Relaxed surfaces of MgAgSb (F-43m)

Miller indices refer to the conventional cell with roughly a = 6.5 Å. A slab's termination, or an adsorbate's site, needn't be the most stable one. Unless it was free, the lattice is the bulk crystal's, which may come from another functional.

A (110) slab (4 Ag, 4 Mg and 4 Sb atoms), relaxed in RPBE:
12
Lattice="4.6983 0 0 0 6.6444 0 0 0 21.4475" pbc="T T F"
Ag 2.349 1.845 7.038
Sb 0 3.339 7.008
Mg 0 0.488 7.851
Mg 2.349 3.108 9.458
Sb 2.349 6.434 9.511
Ag 0 4.715 9.559
Ag 2.349 1.393 11.889
Sb 0 3.112 11.937
Mg 0 6.431 11.989
Mg 2.349 3.811 13.597
Sb 2.349 0.017 14.439
Ag 0 5.167 14.41

A (110) slab with H added as an adsorbate (8 Ag, 1 H, 8 Mg and 8 Sb atoms), relaxed in RPBE with the first 12 atoms held:
25
Lattice="4.6983 6.6444 0 -4.6983 6.6444 0 0 0 21.4475" pbc="T T F"
Sb 0 3.339 5.758
Ag -2.349 8.489 5.788
Ag 2.349 8.489 5.788
Sb 0 9.983 5.758
Mg 0 0.488 6.601
Mg 0 7.133 6.601
Mg -2.349 9.753 8.208
Mg 2.349 9.753 8.208
Ag 0 4.715 8.309
Sb -2.349 6.434 8.261
Sb 2.349 6.434 8.261
Ag 0 11.359 8.309
Ag 2.219 8.105 10.542
Sb 0.089 3.057 10.582
Mg 4.617 6.558 10.59
Ag -2.229 7.937 10.737
Sb -0.06 9.813 10.744
Mg 0.073 6.14 11.192
Mg -2.159 3.514 12.537
Mg 2.175 3.679 12.656
Ag 0.066 11.729 12.894
Sb 2.458 6.776 13.044
Sb -2.233 6.502 13.272
Ag 0.015 4.975 13.843
H 1.077 3.592 14.251

A (110) slab with H added as an adsorbate (8 Ag, 1 H, 8 Mg and 8 Sb atoms), relaxed in RPBE with the first 12 atoms held:
25
Lattice="4.6983 6.6444 0 -4.6983 6.6444 0 0 0 21.4475" pbc="T T F"
Sb 0 3.339 5.758
Ag -2.349 8.489 5.788
Ag 2.349 8.489 5.788
Sb 0 9.983 5.758
Mg 0 0.488 6.601
Mg 0 7.133 6.601
Mg -2.349 9.753 8.208
Mg 2.349 9.753 8.208
Ag 0 4.715 8.309
Sb -2.349 6.434 8.261
Sb 2.349 6.434 8.261
Ag 0 11.359 8.309
Sb 0 3.061 10.53
Ag -2.284 8.054 10.639
Ag 2.284 8.054 10.639
Mg 0 13.111 10.685
Sb 0 9.762 10.754
Mg 0 6.25 11.073
Mg -1.934 3.528 12.721
Mg 1.934 3.528 12.721
Ag 0 11.54 12.946
Sb -2.437 6.648 13.137
Sb 2.437 6.648 13.137
Ag 0 5.298 13.743
H 0 3.511 13.982

A (110) slab (8 Ag, 8 Mg and 8 Sb atoms), relaxed in RPBE with the first 12 atoms held:
24
Lattice="4.6983 6.6444 0 -4.6983 6.6444 0 0 0 21.4475" pbc="T T F"
Sb 0 3.339 5.758
Ag -2.349 8.489 5.788
Ag 2.349 8.489 5.788
Sb 0 9.983 5.758
Mg 0 0.488 6.601
Mg 0 7.133 6.601
Mg -2.349 9.753 8.208
Mg 2.349 9.753 8.208
Ag 0 4.715 8.309
Sb -2.349 6.434 8.261
Sb 2.349 6.434 8.261
Ag 0 11.359 8.309
Sb 0.004 3.077 10.63
Ag -2.307 8.031 10.656
Ag 2.318 8.036 10.656
Sb 0.003 9.753 10.713
Mg 0.002 13.098 10.679
Mg 0.013 6.351 10.808
Mg -2.207 3.896 12.312
Mg 2.207 3.875 12.336
Ag -0.003 11.629 13
Sb -2.484 6.685 13.214
Sb 2.475 6.68 13.213
Ag -0.005 5.55 13.44
